Relaxed structures from a DFT study of Li in place of Zn at the 180° domain wall on (21-30) in wurtzite ZnO

They can include metastable forms and reference structures, such as a clean host or a free molecule. Learned potentials proposed many of the starting structures, and made any amorphous part.

The defect with the wall at one place (LiO108Zn107, charge -1), relaxed in r2SCAN+rVV10:
216
Lattice="10.3901 0 0 0 8.5351 0 -0.0003 3.0373 28.6637" pbc="T T T"
O 2.855 0.239 0.387
O 8.05 0.24 0.387
Zn 4.884 0.262 0.404
Zn 10.08 0.263 0.405
Zn 2.286 2.048 0.761
Zn 7.481 2.048 0.76
O 0.257 2.075 0.756
O 5.451 2.074 0.755
O 2.848 5.734 1.46
Zn 4.874 5.746 1.483
O 8.043 5.734 1.458
Zn 10.07 5.747 1.484
O 0.273 7.571 1.801
Zn 2.248 7.557 1.788
O 5.468 7.571 1.8
Zn 7.443 7.557 1.786
O 2.866 2.684 2.505
Zn 4.838 2.69 2.504
O 8.062 2.685 2.503
Zn 10.035 2.692 2.506
O 0.269 4.516 2.864
Zn 2.242 4.514 2.858
O 5.464 4.515 2.863
Zn 7.437 4.513 2.855
O 8.056 8.173 3.55
O 2.861 8.172 3.553
Zn 4.832 8.18 3.569
Zn 10.027 8.182 3.57
O 0.264 1.473 3.914
Zn 2.236 1.464 3.923
O 5.459 1.471 3.912
Zn 7.431 1.463 3.919
O 2.861 5.122 4.617
Zn 4.832 5.126 4.632
O 8.057 5.122 4.612
Zn 10.028 5.127 4.634
O 0.265 6.958 4.963
Zn 2.238 6.954 4.973
O 5.459 6.956 4.962
Zn 7.433 6.953 4.968
O 2.862 2.075 5.672
Zn 4.835 2.076 5.684
O 8.058 2.075 5.667
Zn 10.031 2.079 5.688
O 0.266 3.908 6.025
Zn 2.238 3.905 6.04
O 5.461 3.905 6.023
Zn 7.434 3.904 6.032
O 2.865 7.562 6.723
Zn 4.837 7.563 6.739
O 8.06 7.562 6.718
Zn 10.033 7.566 6.741
O 0.269 0.859 7.081
Zn 2.241 0.856 7.098
O 5.464 0.856 7.078
Zn 7.438 0.855 7.092
O 2.868 4.513 7.786
Zn 4.84 4.513 7.801
O 8.063 4.514 7.775
Zn 10.037 4.516 7.806
O 0.272 6.347 8.13
O 5.467 6.343 8.13
Zn 7.441 6.343 8.145
Zn 2.244 6.344 8.153
O 2.873 1.464 8.842
O 8.071 1.464 8.833
Zn 4.845 1.464 8.857
Zn 10.046 1.468 8.868
O 0.277 3.298 9.189
Zn 2.245 3.295 9.218
O 5.476 3.291 9.185
Zn 7.45 3.294 9.205
O 2.879 6.954 9.896
Zn 4.85 6.951 9.912
O 8.071 6.953 9.885
Zn 10.045 6.952 9.916
O 5.479 8.778 10.245
O 0.28 8.777 10.251
Zn 2.249 8.784 10.276
Zn 7.454 8.783 10.264
O 8.08 3.908 10.938
O 2.894 3.901 10.954
Zn 4.863 3.896 10.97
Zn 10.059 3.882 11.005
O 0.289 5.729 11.291
Zn 2.257 5.725 11.32
O 5.486 5.73 11.298
Zn 7.462 5.731 11.315
O 2.896 9.389 12.016
Zn 4.866 9.395 12.025
O 8.081 9.382 12.005
Zn 10.063 9.415 12.049
O 5.51 2.679 12.348
O 0.293 2.675 12.356
Zn 2.221 2.686 12.382
Zn 7.502 2.694 12.391
O 2.897 6.331 13.066
Zn 4.864 6.335 13.073
O 8.082 6.346 13.058
Zn 10.063 6.298 13.09
O 0.288 8.144 13.412
Zn 2.253 8.156 13.416
O 5.486 8.164 13.42
Zn 7.462 8.167 13.421
O 2.931 3.293 14.112
Zn 4.894 3.288 14.121
O 8.103 3.298 14.112
Li 10.052 3.283 14.121
O 0.289 5.097 14.466
Zn 2.218 5.091 14.468
O 5.511 5.12 14.468
Zn 7.504 5.087 14.467
O 2.888 8.783 15.175
Zn 4.859 8.791 15.184
O 8.083 8.771 15.185
Zn 10.066 8.801 15.176
O 0.247 2.063 15.503
Zn 2.221 2.074 15.453
O 5.495 2.06 15.508
Zn 7.549 2.091 15.478
O 2.877 5.743 16.209
O 8.048 5.742 16.232
Zn 10.087 5.719 16.171
Zn 4.898 5.751 16.195
Zn 2.274 7.546 16.546
O 0.253 7.542 16.582
O 5.457 7.562 16.586
Zn 7.489 7.552 16.565
Zn 0.27 2.681 17.318
Zn 5.498 2.684 17.35
O 2.321 2.682 17.354
O 7.523 2.675 17.375
Zn 2.891 4.483 17.703
O 4.926 4.496 17.723
Zn 8.092 4.485 17.721
O 10.114 4.495 17.735
Zn 0.294 8.173 18.422
O 2.326 8.17 18.428
Zn 5.491 8.177 18.436
O 7.518 8.17 18.445
Zn 2.921 9.997 18.725
Zn 8.13 9.99 18.749
O 4.901 10.001 18.771
O 10.102 9.999 18.774
Zn 0.343 5.121 19.451
O 2.316 5.121 19.472
Zn 5.533 5.121 19.451
O 7.504 5.12 19.485
O 4.908 6.945 19.838
Zn 8.135 6.945 19.812
O 10.107 6.947 19.838
Zn 2.934 6.951 19.803
Zn 0.351 10.612 20.513
O 2.322 10.604 20.525
Zn 5.541 10.61 20.516
O 7.512 10.606 20.535
Zn 2.945 3.897 20.862
O 4.917 3.903 20.885
Zn 8.144 3.896 20.869
O 10.115 3.904 20.887
Zn 0.352 7.561 21.58
O 2.323 7.555 21.59
Zn 5.546 7.559 21.582
O 7.518 7.555 21.595
Zn 2.947 9.387 21.919
O 4.921 9.389 21.941
Zn 8.144 9.386 21.925
O 10.117 9.391 21.941
Zn 0.354 4.511 22.632
O 2.326 4.507 22.639
Zn 5.547 4.509 22.631
O 7.52 4.508 22.643
Zn 2.951 6.336 22.983
O 4.923 6.338 23
Zn 8.147 6.335 22.987
O 10.119 6.34 23
Zn 0.353 9.997 23.694
O 2.327 9.991 23.698
Zn 5.547 9.995 23.693
O 7.521 9.992 23.702
Zn 2.953 3.286 24.032
Zn 8.148 3.286 24.035
O 4.924 3.291 24.051
O 10.119 3.293 24.052
Zn 5.549 6.95 24.75
O 2.326 6.941 24.755
O 7.521 6.942 24.758
Zn 0.355 6.951 24.75
Zn 2.953 8.769 25.095
O 4.924 8.777 25.112
Zn 8.148 8.769 25.097
O 10.12 8.778 25.113
Zn 0.348 3.901 25.811
O 2.321 3.898 25.801
Zn 5.542 3.9 25.81
O 7.516 3.898 25.803
Zn 2.946 5.722 26.164
O 4.918 5.728 26.164
Zn 8.141 5.722 26.165
O 10.113 5.729 26.164
Zn 0.341 9.392 26.879
O 2.317 9.378 26.863
Zn 5.536 9.392 26.878
O 7.511 9.378 26.865
Zn 2.909 11.202 27.183
O 4.935 11.215 27.205
Zn 8.104 11.203 27.183
O 10.131 11.215 27.206
O 2.333 6.339 27.912
O 7.527 6.339 27.912
Zn 0.304 6.366 27.909
Zn 5.498 6.366 27.908
Zn 2.898 8.152 28.262
O 4.928 8.174 28.277
Zn 8.095 8.152 28.262
O 10.124 8.175 28.278

The defect with the wall at one place (LiO108Zn107, charge -1), relaxed in r2SCAN+rVV10:
216
Lattice="10.3901 0 0 0 8.5351 0 -0.0003 3.0373 28.6637" pbc="T T T"
O 2.853 0.24 0.389
O 8.048 0.24 0.388
Zn 4.882 0.261 0.405
Zn 10.078 0.263 0.405
Zn 2.284 2.049 0.76
Zn 7.479 2.049 0.759
O 0.255 2.075 0.755
O 5.449 2.074 0.754
O 2.847 5.734 1.462
Zn 4.873 5.746 1.484
O 8.042 5.734 1.459
Zn 10.069 5.746 1.484
O 0.272 7.571 1.801
Zn 2.247 7.558 1.79
O 5.467 7.57 1.8
Zn 7.442 7.557 1.787
O 2.866 2.685 2.504
Zn 4.838 2.691 2.503
O 8.062 2.685 2.501
Zn 10.034 2.692 2.504
O 0.269 4.516 2.864
Zn 2.242 4.514 2.86
O 5.464 4.515 2.864
Zn 7.437 4.514 2.856
O 2.861 8.173 3.554
Zn 4.832 8.18 3.57
O 8.057 8.173 3.551
Zn 10.028 8.181 3.57
O 0.265 1.473 3.912
Zn 2.237 1.465 3.922
O 5.46 1.472 3.911
Zn 7.432 1.464 3.918
O 2.862 5.122 4.618
Zn 4.833 5.126 4.633
O 8.058 5.122 4.613
Zn 10.029 5.127 4.634
O 0.266 6.958 4.964
Zn 2.24 6.954 4.974
O 5.461 6.956 4.963
Zn 7.435 6.953 4.969
O 2.864 2.075 5.671
Zn 4.837 2.077 5.683
O 8.06 2.075 5.665
Zn 10.033 2.079 5.686
O 0.268 3.908 6.026
Zn 2.24 3.905 6.042
O 5.463 3.905 6.024
Zn 7.436 3.904 6.034
O 2.867 7.561 6.725
Zn 4.84 7.562 6.74
O 8.062 7.562 6.718
Zn 10.036 7.566 6.741
O 0.272 0.859 7.079
Zn 2.244 0.856 7.097
O 5.467 0.856 7.076
Zn 7.441 0.856 7.09
O 2.872 4.513 7.788
Zn 4.843 4.512 7.803
O 8.067 4.514 7.776
Zn 10.04 4.515 7.808
O 0.276 6.346 8.13
O 5.47 6.342 8.132
Zn 7.444 6.343 8.145
Zn 2.248 6.344 8.155
O 2.877 1.466 8.841
O 8.075 1.465 8.83
Zn 4.848 1.465 8.855
Zn 10.05 1.47 8.865
O 0.281 3.299 9.191
Zn 2.25 3.295 9.223
O 5.48 3.292 9.188
Zn 7.454 3.294 9.207
Zn 4.855 6.949 9.914
O 2.884 6.953 9.898
O 8.075 6.952 9.886
Zn 10.05 6.951 9.917
O 0.286 8.776 10.245
O 5.484 8.777 10.24
Zn 2.254 8.784 10.273
Zn 7.459 8.783 10.259
O 8.086 3.907 10.939
O 2.899 3.9 10.96
Zn 4.868 3.896 10.973
Zn 10.066 3.883 11.008
O 0.295 5.73 11.293
Zn 2.263 5.725 11.324
O 5.491 5.73 11.302
Zn 7.468 5.73 11.316
O 2.902 9.39 12.011
Zn 4.871 9.396 12.018
O 8.088 9.384 11.998
Zn 10.069 9.416 12.04
O 0.299 2.674 12.358
Zn 2.228 2.685 12.392
O 5.518 2.677 12.351
Zn 7.511 2.694 12.396
O 2.905 6.333 13.071
Zn 4.874 6.333 13.081
O 8.089 6.345 13.061
Zn 10.072 6.297 13.095
O 0.295 8.148 13.403
Zn 2.261 8.161 13.412
O 5.495 8.168 13.412
Zn 7.471 8.169 13.412
O 2.937 3.287 14.121
Zn 4.898 3.29 14.118
O 8.104 3.291 14.12
Li 10.063 3.281 14.117
O 0.294 5.097 14.469
Zn 2.222 5.087 14.46
O 5.514 5.121 14.476
Zn 7.507 5.084 14.462
O 2.897 8.784 15.169
Zn 4.866 8.784 15.173
O 8.089 8.774 15.173
Zn 10.071 8.802 15.162
O 0.291 2.058 15.524
Zn 2.221 2.082 15.505
O 5.513 2.061 15.53
Zn 7.505 2.091 15.497
O 2.892 5.726 16.229
Zn 4.862 5.729 16.224
O 8.082 5.733 16.245
Zn 10.065 5.701 16.191
Zn 2.272 7.546 16.526
Zn 7.491 7.553 16.544
O 0.254 7.539 16.562
O 5.461 7.552 16.567
Zn 4.896 2.703 17.249
Zn 10.08 2.697 17.213
O 2.874 2.696 17.266
O 8.045 2.691 17.289
O 0.254 4.506 17.646
Zn 2.276 4.499 17.603
O 5.458 4.514 17.64
Zn 7.488 4.504 17.616
Zn 0.282 8.178 18.398
O 2.317 8.165 18.412
Zn 5.484 8.177 18.413
O 7.512 8.165 18.428
Zn 2.883 9.976 18.758
O 4.916 9.986 18.785
Zn 8.09 9.973 18.776
O 10.113 9.988 18.781
Zn 0.292 5.127 19.485
O 2.323 5.122 19.487
Zn 5.489 5.128 19.489
O 7.516 5.123 19.498
Zn 2.921 6.946 19.791
Zn 8.123 6.943 19.801
O 4.897 6.953 19.829
O 10.097 6.955 19.828
Zn 0.335 10.609 20.506
O 2.309 10.605 20.529
Zn 5.529 10.608 20.512
O 7.501 10.605 20.54
Zn 2.93 3.899 20.858
O 4.904 3.898 20.892
Zn 8.129 3.897 20.865
O 10.101 3.899 20.893
Zn 0.344 7.567 21.573
O 2.315 7.559 21.582
Zn 5.538 7.565 21.575
O 7.509 7.559 21.588
Zn 2.94 9.386 21.924
O 4.912 9.391 21.946
Zn 8.138 9.384 21.931
O 10.11 9.393 21.945
Zn 0.347 4.512 22.637
O 2.318 4.506 22.642
Zn 5.541 4.51 22.637
O 7.512 4.507 22.646
Zn 2.942 6.337 22.975
O 4.915 6.341 22.993
Zn 8.138 6.337 22.979
O 10.111 6.343 22.993
Zn 0.346 9.998 23.696
O 2.32 9.993 23.701
Zn 5.541 9.996 23.697
O 7.514 9.993 23.705
Zn 2.946 3.288 24.035
Zn 8.142 3.287 24.037
O 4.917 3.292 24.054
O 10.113 3.293 24.054
Zn 0.348 6.951 24.744
Zn 5.543 6.95 24.745
O 2.32 6.942 24.75
O 7.515 6.942 24.752
Zn 2.947 8.768 25.096
O 4.918 8.776 25.114
Zn 8.143 8.768 25.098
O 10.114 8.777 25.113
Zn 0.343 3.901 25.813
O 2.316 3.899 25.804
Zn 5.537 3.901 25.813
O 7.51 3.899 25.805
Zn 2.94 5.724 26.16
O 4.913 5.73 26.161
Zn 8.136 5.724 26.161
O 10.108 5.731 26.161
Zn 0.337 9.392 26.879
O 2.312 9.378 26.864
Zn 5.532 9.391 26.879
O 7.507 9.378 26.866
Zn 2.905 11.203 27.184
O 4.931 11.214 27.206
Zn 8.1 11.203 27.185
O 10.127 11.215 27.207
O 2.329 6.34 27.91
O 7.523 6.34 27.91
Zn 0.3 6.366 27.906
Zn 5.494 6.366 27.906
Zn 2.895 8.153 28.264
O 4.924 8.174 28.278
Zn 8.092 8.152 28.262
O 10.121 8.174 28.278
